Relaxed crystal structures

ZnCoMn2O4 (P-42m), relaxed in r2SCAN+U:
{"group": "P-42m", "cell": {"a": 4.617, "c": 4.7}, "sites": [["Zn", "1a", 0, 0, 0], ["Co", "1d", 0.5, 0.5, 0], ["Mn", "2f", 0.5, 0, 0.5], ["O", "4n", 0.2485, 0.2485, 0.2393]]}
